Relaxed structures: amorphous Hf77La23 oxynitride with 5% N

A learned potential made each cell by melting and quenching, and DFT then relaxed it at 0 K.

A cell of the glass, with its volume free (Hf27La9N3O63), relaxed in r2SCAN+rVV10:
102
Lattice="11.1372 0 0 0 11.1372 0 0 0 11.1372" pbc="T T T"
O 5.678 2.88 0.075
O 8.893 1.578 0.175
Hf 3.839 2.146 0.411
O 0.321 1.346 0.597
O 2.604 7.545 0.609
O 5.279 8.664 0.57
Hf 1.782 5.382 0.745
Hf 0.615 8.708 0.812
O 5.474 5.563 0.908
La 9.372 5.914 0.925
O 2.001 10.118 0.865
O 2.175 3.271 1.064
Hf 9.707 0.074 1.221
Hf 6.144 10.266 1.365
O 0.405 6.727 1.544
Hf 4.395 7.116 1.603
O 4.445 0.417 1.675
O 10.482 3.656 1.753
Hf 6.179 3.77 1.892
O 8.084 10.204 1.973
O 7.962 7.402 2.137
Hf 0.812 2.387 2.357
O 4.389 2.861 2.436
O 3.035 5.641 2.387
N 7.968 4.654 2.485
N 10.685 9.505 2.533
Hf 2.957 10.525 2.633
O 6.948 2.08 2.831
O 1.384 0.563 3.015
O 10.059 1.298 2.963
O 3.36 8.622 3.087
O 5.461 7.276 3.242
Hf 8.937 3.061 3.4
Hf 8.843 8.744 3.353
O 5.698 10.253 3.475
Hf 7.133 6.173 3.678
O 1.945 3.142 3.834
O 5.646 4.701 3.771
Hf 5.309 1.22 3.904
Hf 3.597 4.31 3.894
O 9.907 7.072 3.963
La 1.379 7.434 4.072
Hf 10.936 10.832 4.223
O 3.527 0.284 4.412
O 10.333 4.122 4.538
O 7.407 8.088 4.708
Hf 5.07 8.671 4.676
O 1.236 9.646 4.936
O 9.058 10.266 4.941
O 4.276 2.736 5.139
O 2.89 5.764 5.083
O 8.325 2.666 5.2
O 6.355 0.974 5.524
O 0.402 1.088 5.493
Hf 2.303 1.831 5.52
O 7.908 5.612 5.498
Hf 10.002 5.819 5.56
O 5.465 6.785 5.869
O 3.361 8.44 5.872
O 0.409 7.057 6.095
La 6.483 3.599 6.234
O 5.912 9.341 6.349
Hf 7.546 10.74 6.449
O 1.508 3.229 6.585
La 10.143 2.511 6.765
Hf 3.699 6.524 6.794
Hf 7.24 7.496 6.754
Hf 2.227 9.873 6.793
O 9.223 7.08 7.126
N 2.728 0.671 7.239
O 10.502 4.895 7.474
O 8.63 0.74 7.591
O 3.931 4.754 7.558
O 0.465 9.556 7.71
O 8.226 3.505 7.878
O 7.719 9.134 7.887
O 1.864 6.755 8.091
Hf 11.036 7.634 8.098
O 5.835 0.264 8.174
O 6.99 6.042 8.246
O 5.646 2.846 8.293
Hf 4.194 1.408 8.463
La 1.665 4.242 8.538
Hf 8.852 5.311 8.62
O 4.535 7.226 8.69
O 3.054 9.427 8.689
O 0.019 2.211 9.129
La 5.712 9.398 9.165
La 7.45 1.699 9.401
La 5.172 4.863 9.558
O 3.395 2.962 9.703
O 9.841 6.773 9.652
Hf 2.775 7.652 9.671
La 1.179 11.109 9.741
O 0.852 8.258 9.944
O 3.643 0.563 10.217
O 2.969 5.585 10.301
O 8.772 4.225 10.395
O 0.361 4.667 10.641
Hf 10.392 2.93 10.825
O 6.638 10.935 10.77
O 10.497 10.037 10.976

A cell of the glass, with its volume free (Hf27La7N3O60), relaxed in r2SCAN+rVV10:
97
Lattice="11.0055 0 0 0 11.0055 0 0 0 11.0055" pbc="T T T"
Hf 10.115 1.572 0.029
Hf 0.995 9.241 0.122
La 6.345 0.478 0.196
O 3.443 2.876 0.233
Hf 6.559 7.403 0.234
O 7.797 9.118 0.701
La 5.397 4.081 0.796
O 3.726 5.753 0.88
O 0.283 2.534 1.327
O 5.01 7.997 1.416
O 0.012 5.777 1.582
O 2.162 9.689 1.645
O 9.263 0.952 1.821
O 5.982 2.124 1.756
La 1.921 4.224 1.787
O 10.777 8.854 1.842
Hf 4.123 9.789 1.759
O 6.659 6.187 2.05
O 6.001 10.585 2.475
O 3.47 0.617 2.734
Hf 4.078 6.678 2.72
Hf 0.14 7.271 2.93
La 8.567 9.783 2.89
O 4.232 4.513 2.996
Hf 10.495 2.094 3.14
O 2.116 6.573 3.065
Hf 5.217 1.17 3.382
O 9.158 7.422 3.351
O 3.876 8.688 3.57
O 0.879 3.431 3.815
Hf 7.377 6.681 3.868
O 0.161 0.621 4.18
O 6.813 8.565 4.31
La 2.141 10.33 4.381
O 9.057 2.372 4.532
O 5.976 2.68 4.532
O 5.238 6.478 4.466
O 0.614 8.312 4.802
Hf 4.547 4.41 5.013
O 8.21 5.226 4.998
O 4.651 10.898 5.045
O 9.101 10.321 5.198
Hf 5.031 8.678 5.313
O 3.355 2.803 5.446
Hf 7.575 3.433 5.629
Hf 1.557 3.768 5.709
O 2.933 5.428 5.732
O 0.301 5.444 5.765
Hf 9.771 1.054 6.005
O 8.685 7.593 6.054
O 3.086 8.683 6.133
Hf 10.22 8.978 6.241
O 0.293 2.379 6.433
Hf 1.834 7.039 6.394
O 7.675 1.566 6.634
N 5.848 4.178 6.581
O 0.442 10.584 6.716
Hf 9.612 5.879 6.809
La 5.026 1.389 6.854
O 5.508 7.209 7.048
O 5.907 9.669 6.973
O 9.029 3.785 7.123
O 0.031 7.465 7.274
Hf 7.293 8.232 7.446
O 1.642 3.927 7.824
O 8.981 9.436 7.92
O 7.726 6.152 7.971
O 9.892 1.248 8.082
Hf 5.718 5.411 8.173
O 2.636 7.057 8.203
O 2.867 1.286 8.264
Hf 10.731 3.35 8.327
Hf 1.029 0.353 8.515
Hf 7.9 1.895 8.651
La 4.131 9.115 8.656
N 10.245 5.351 8.785
O 6.071 1.038 8.903
O 6.818 3.616 8.958
O 4.066 4.579 9.114
Hf 2.661 3.072 9.441
O 7.131 8.457 9.434
O 1.959 9.833 9.352
Hf 8.334 4.919 9.616
O 0.804 2.088 9.674
O 4.756 7.328 9.882
N 9.215 3.059 9.996
Hf 3.049 6.207 9.997
Hf 8.9 9.469 9.952
O 8.392 0.459 10.129
O 10.401 8.213 10.202
O 6.453 5.62 10.275
O 10.802 10.753 10.304
O 1.547 4.75 10.366
Hf 10.84 6.257 10.607
O 4.554 10.152 10.848
O 1.647 7.37 10.885
O 8.808 6.264 11.003

A cell of the glass, with its volume free (Hf27La8N4O60), relaxed in r2SCAN+rVV10:
99
Lattice="11.0568 0 0 0 11.0568 0 0 0 11.0568" pbc="T T T"
O 8.892 0.257 0.014
O 4.086 3.004 0.001
O 8.473 3.484 0.413
O 4.066 6.057 0.501
O 6.371 1.513 0.578
O 6.047 9.495 0.6
O 4.067 0.29 0.907
O 8.998 6.54 0.865
O 1.006 1.261 0.959
O 3.312 8.766 1.115
Hf 2.089 10.67 1.109
Hf 8.387 1.763 1.246
O 1.111 6.619 1.308
La 10.317 4.785 1.362
O 5.943 4.129 1.451
La 8.239 8.563 1.703
Hf 4.766 2.389 1.817
O 0.869 9.204 1.881
O 10.124 2.386 2.253
Hf 4.819 9.868 2.26
O 2.833 2.789 2.433
Hf 2.308 7.537 2.439
Hf 5.073 5.543 2.527
O 5.21 7.65 2.459
Hf 1.048 1.942 2.894
N 2.131 0.111 3.136
O 7.621 1.568 3.136
O 6.577 9.811 3.204
O 4.859 0.695 3.31
O 3.132 5.815 3.316
O 4.844 3.644 3.537
O 9.532 9.565 3.481
O 9.358 5.012 3.734
O 7.773 7.669 3.822
O 0.947 3.806 3.929
Hf 0.452 9.962 3.875
O 6.047 5.921 4.227
O 4.005 9.241 4.15
Hf 3.037 3.902 4.287
O 1.406 8.068 4.251
Hf 6.628 0.394 4.458
O 11.017 0.93 4.453
La 9.294 2.659 4.566
Hf 5.807 8.029 4.571
Hf 3.444 0.27 4.889
Hf 7.972 5.83 4.97
La 0.345 5.855 5.133
O 2.708 2.097 5.244
Hf 8.747 8.833 5.27
O 9.548 7.046 5.614
O 1.689 10.361 5.557
O 5.237 1.158 5.845
N 6.786 9.658 5.808
O 7.901 1.074 5.862
O 10.353 9.817 5.905
O 8.047 4.14 6.013
Hf 2.628 8.536 6.029
O 3.564 4.612 6.148
O 4.483 7.595 6.22
O 7.04 7.191 6.274
O 2.024 6.669 6.547
Hf 0.117 0.481 6.607
O 3.856 10.173 6.694
O 10.173 2.188 6.796
O 10.676 4.845 7.033
Hf 6.603 0.891 7.423
La 3.648 2.653 7.464
Hf 3.714 6.114 7.609
Hf 6.375 8.542 7.61
O 1.769 0.894 7.814
Hf 8.824 3.557 7.793
O 2.036 8.778 7.992
O 8.222 8.267 8.441
O 10.266 11.025 8.411
N 7.22 2.456 8.456
Hf 2.991 10.427 8.537
O 4.602 0.894 8.777
O 1.985 3.441 8.815
O 4.405 4.582 8.806
Hf 0.509 4.866 8.763
O 5.044 7.327 8.751
N 6.87 10.424 8.811
O 8.096 5.172 8.903
O 2.278 6.124 9.191
O 10.237 3.461 9.291
Hf 8.86 10.14 9.42
O 10.594 6.356 9.664
La 0.496 1.689 9.819
O 4.309 9.534 9.803
Hf 8.623 6.833 9.894
La 6.443 3.984 10.204
O 1.652 10.431 10.167
La 0.927 8.04 10.312
Hf 5.592 0.057 10.369
Hf 2.993 4.551 10.492
O 9.642 8.697 10.558
O 6.78 7.071 10.803
Hf 4.968 7.792 10.793
O 1.127 4.185 11.029

A cell of the glass, with its volume free (Hf27La9N3O63), relaxed in r2SCAN+rVV10:
102
Lattice="11.0346 0 0 0 11.0346 0 0 0 11.0346" pbc="T T T"
O 6.91 1.59 0.165
Hf 4.837 2.034 0.191
Hf 0.785 8.761 0.223
Hf 0.546 2.55 0.288
O 6.771 8.352 0.297
O 2.48 1.666 0.414
O 2.933 9.003 0.631
Hf 2.911 5.304 0.754
O 10.042 8.143 0.774
O 4.432 3.934 0.922
O 10.101 3.976 0.853
O 1.271 6.838 0.954
Hf 10.415 6.014 1.154
O 8.668 10.618 1.19
O 8.389 6.481 1.264
O 4.361 6.756 1.458
Hf 3.049 11.002 1.536
O 1.078 10.125 1.782
O 7.711 3.271 1.943
Hf 8.163 8.668 1.899
O 0.002 1.687 2.002
La 6.346 5.385 2.048
O 5.034 1.142 2.098
Hf 7.192 0.744 2.249
N 2.061 4.827 2.629
N 6.737 9.882 2.843
Hf 10.435 10.903 2.772
La 2.705 7.898 2.972
O 3.781 9.957 3.083
O 2.8 1.447 3.202
O 10.376 5.545 3.162
O 9.715 9.053 3.192
La 9.688 3.173 3.319
O 7.521 7.284 3.428
O 8.825 0.972 3.509
Hf 3.07 3.419 3.701
O 5.072 4.497 3.867
Hf 4.523 0.526 4.137
O 6.468 1.487 4.1
O 4.62 7.445 4.214
Hf 6.336 8.588 4.394
O 1.088 7.219 4.535
O 0.143 0.108 4.553
Hf 0.968 5.259 4.593
O 1.171 3.051 4.711
La 9.688 7.429 4.757
Hf 6.238 3.255 5.033
O 8.063 4.061 4.986
O 4.242 2.388 5.233
O 2.861 4.973 5.219
O 5.674 10.328 5.315
O 3.018 11.011 5.511
Hf 4.57 5.989 5.633
O 8.035 8.971 5.635
Hf 1.433 1.125 5.655
La 7.889 0.346 5.918
O 10.347 5.309 5.977
O 6.139 7.352 6.245
O 9.486 2.2 6.469
O 5.716 4.576 6.556
O 6.463 2.1 6.704
Hf 8.845 4.073 6.907
La 4.325 9.447 6.937
O 3.636 7.049 7.004
O 10.026 7.971 7.105
O 0.417 0.391 7.338
O 2.326 2.183 7.284
Hf 4.468 2.361 7.374
Hf 7.602 8.056 7.47
O 1.785 9.23 7.661
O 4.353 0.497 7.92
O 1.362 5.777 7.892
O 8.378 5.943 7.878
O 6.685 9.761 7.894
O 3.565 4.182 7.991
O 10.63 3.968 8.115
Hf 10.473 6.264 8.247
Hf 10.866 9.569 8.158
O 9.155 10.997 8.242
Hf 10.102 1.779 8.424
Hf 1.688 3.83 8.467
Hf 2.47 7.387 8.557
O 8.323 3.096 8.778
La 5.429 5.081 8.941
O 6.306 7.238 9.136
La 2.494 0.236 9.174
O 8.742 8.463 9.249
O 3.805 8.935 9.197
O 0.532 7.771 9.339
O 0.897 2.073 9.354
O 5.061 2.646 9.365
La 7.558 10.54 9.9
N 3.594 6.416 10.025
O 0.405 10.273 9.977
O 9.842 5.917 10.139
Hf 7.991 6.861 10.291
O 9.742 1.808 10.508
O 1.644 4.219 10.538
O 7.115 4.925 10.673
Hf 4.619 8.031 10.782
O 4.335 0.072 10.904
Hf 8.28 3.195 10.898

A cell of the glass, with its volume free (Hf27La7N3O60), relaxed in r2SCAN+rVV10:
97
Lattice="11.0286 0 0 0 11.0286 0 0 0 11.0286" pbc="T T T"
Hf 9.328 0.718 0.006
Hf 4.01 10.693 0.241
O 8.348 5.253 0.42
O 4.146 8.655 0.365
O 9.562 2.741 0.494
O 1.986 10.413 0.451
O 5.027 5.943 0.773
Hf 5.886 7.757 1.039
O 7.935 0.267 1.244
O 7.968 7.835 1.17
O 1.438 7.973 1.163
O 1.301 2.944 1.343
O 3.946 3.533 1.556
Hf 5.895 4.072 1.577
O 10.705 5.468 1.615
O 10.258 10.31 1.573
La 2.109 5.823 1.856
O 4.031 0.149 2.209
Hf 10.506 3.508 2.23
Hf 8.784 6.121 2.237
O 6.249 9.445 2.209
Hf 1.098 9.825 2.207
Hf 8.353 9.648 2.276
O 6.717 5.805 2.64
O 6.692 2.696 2.668
O 4.727 7.604 3.031
O 9.464 7.782 3.09
O 1.041 0.716 3.158
La 2.801 2.151 3.225
O 9.564 2.08 3.421
O 8.984 4.486 3.366
Hf 4.599 9.642 3.407
O 0.945 4.144 3.639
O 2.611 9.292 3.625
O 3.461 5.15 3.955
Hf 5.253 5.98 4.121
O 0.203 9.571 4.179
N 8.541 10.362 4.224
Hf 10.269 0.443 4.302
Hf 7.798 3.039 4.307
O 6.173 4.229 4.852
O 5.126 10.599 5.051
Hf 1.823 4.785 5.308
La 9.509 8.133 5.296
O 2.659 2.895 5.506
O 7.174 8.411 5.467
Hf 1.719 9.146 5.519
O 7.217 1.496 5.63
O 1.791 6.937 5.648
Hf 7.026 10.404 5.732
O 5.053 6.447 5.987
O 8.809 3.439 6.1
O 10.236 1.068 6.194
O 8.809 6.17 6.183
O 3.56 8.757 6.359
O 2.27 10.949 6.407
La 4.825 3.348 6.614
O 0.502 4.329 6.817
O 0.136 9.177 6.794
Hf 3.454 6.948 7.145
O 2.921 4.995 7.158
La 1.019 1.797 7.411
Hf 8.401 1.869 7.392
Hf 9.597 4.825 7.365
La 6.912 7.018 7.371
Hf 4.003 10.451 7.434
O 5.906 9.608 7.548
O 8.213 10.807 7.514
O 4.674 1.253 7.733
O 6.744 2.922 7.999
O 8.673 8.37 8.161
Hf 10.146 9.871 8.377
O 9.548 3.122 8.549
O 4.887 6.468 8.553
Hf 1.511 5.132 8.755
O 8.116 5.373 8.788
O 2.248 7.161 8.772
O 10.723 5.79 8.929
O 4.228 3.493 9
O 10.668 0.607 9.116
O 1.402 3.146 9.249
Hf 7.085 9.818 9.219
O 3.188 9.946 9.19
Hf 5.657 1.96 9.507
O 7.855 1.504 9.711
O 0.176 8.731 9.667
Hf 4.671 5.172 9.98
Hf 8.252 3.738 10.109
O 6.617 8.091 10.065
O 8.882 9.926 10.128
O 5.73 10.961 10.138
La 9.228 7.215 10.171
Hf 2.028 8.583 10.291
O 3.846 1.552 10.608
N 2.641 5.137 10.579
N 6.219 3.647 10.668
Hf 2.568 3.07 10.866

A cell of the glass, with its volume free (Hf27La9N3O63), relaxed in r2SCAN+rVV10:
102
Lattice="11.1004 0 0 0 11.1004 0 0 0 11.1004" pbc="T T T"
Hf 9.556 6.245 0.124
La 4.116 7.494 0.1
O 9.844 3.257 0.344
O 10.001 10.052 0.283
O 0.158 7.693 0.368
O 5.393 9.777 0.432
Hf 2.062 4.007 0.489
Hf 9.772 1.175 0.639
La 7.3 3.491 0.809
O 0.155 5.328 0.986
O 8.422 7.667 1.145
Hf 1.133 9.901 1.233
O 2.697 5.745 1.314
O 0.391 0.672 1.614
O 2.503 8.45 1.551
O 8.176 11.005 1.595
O 2.844 11.077 1.595
O 6.045 5.06 1.766
O 8.677 5.232 1.833
O 3.384 3.153 1.887
O 0.903 3.173 1.983
Hf 1.143 6.881 2.136
O 5.284 7.445 2.115
Hf 9.188 9.305 2.162
O 9.062 2.22 2.378
Hf 10.271 4.079 2.481
Hf 7.114 6.69 2.479
Hf 2.135 1.617 2.57
O 0.023 8.764 2.672
La 4.641 9.761 2.831
La 4.183 5.106 3.062
O 5.983 0.608 3.194
O 7.478 8.727 3.197
O 10.872 5.973 3.393
Hf 7.971 0.767 3.536
O 2.51 6.668 3.713
O 9.478 10.52 3.736
O 3.575 1.221 3.973
O 7.169 2.534 4.243
O 1.069 1.105 4.253
O 2.449 9.697 4.323
O 7.043 6.402 4.435
O 10.151 3.742 4.541
Hf 5.345 1.814 4.847
O 1.515 4.163 4.839
O 4.892 8.368 4.799
O 4.582 3.697 4.973
Hf 2.904 7.883 5.235
Hf 7.004 8.376 5.156
O 7.255 10.603 5.233
Hf 0.068 5.642 5.397
La 10.664 9.472 5.356
Hf 0.384 2.437 5.538
Hf 2.689 0.197 5.576
O 0.84 7.51 5.655
O 9.719 1.374 5.931
La 8.055 3.723 5.978
O 8.827 8.15 5.987
O 4.673 0.258 6.056
Hf 3.1 4.407 6.211
O 2.323 2.207 6.345
O 9.566 5.449 6.581
O 0.963 10.953 6.645
O 6.444 1.943 6.806
N 3.672 6.425 6.779
O 3.078 9.29 6.816
Hf 6.414 10.814 7.027
O 1.211 5.067 7.081
N 6.371 8.768 7.237
O 6.612 4.881 7.574
O 0.163 2.589 7.671
Hf 4.568 8.026 7.814
Hf 9.987 0.88 7.894
La 8.11 6.736 7.926
N 3.638 3.683 7.999
O 8.105 0.177 8.176
O 8.723 2.796 8.243
Hf 1.814 9.869 8.291
O 10.628 10.057 8.326
O 2.706 0.546 8.497
Hf 2.114 2.477 8.535
O 1.109 7.904 8.707
Hf 6.906 2.055 8.836
Hf 5.026 4.891 8.803
Hf 1.47 5.916 8.803
O 5.759 0.35 9.043
O 5.513 6.879 9.247
O 3.637 9.054 9.306
O 10.588 5.824 9.384
Hf 10.095 3.68 9.48
O 1.067 3.977 9.698
O 10.494 1.486 9.815
O 8.894 7.942 9.777
O 5.869 3.412 9.924
O 3.165 5.625 9.901
Hf 10.696 8.77 9.865
O 8.415 4.946 10.15
O 1.379 10.03 10.362
La 7.327 10.096 10.447
La 3.861 0.235 10.508
O 2.738 2.342 10.532
O 7.814 1.432 10.621
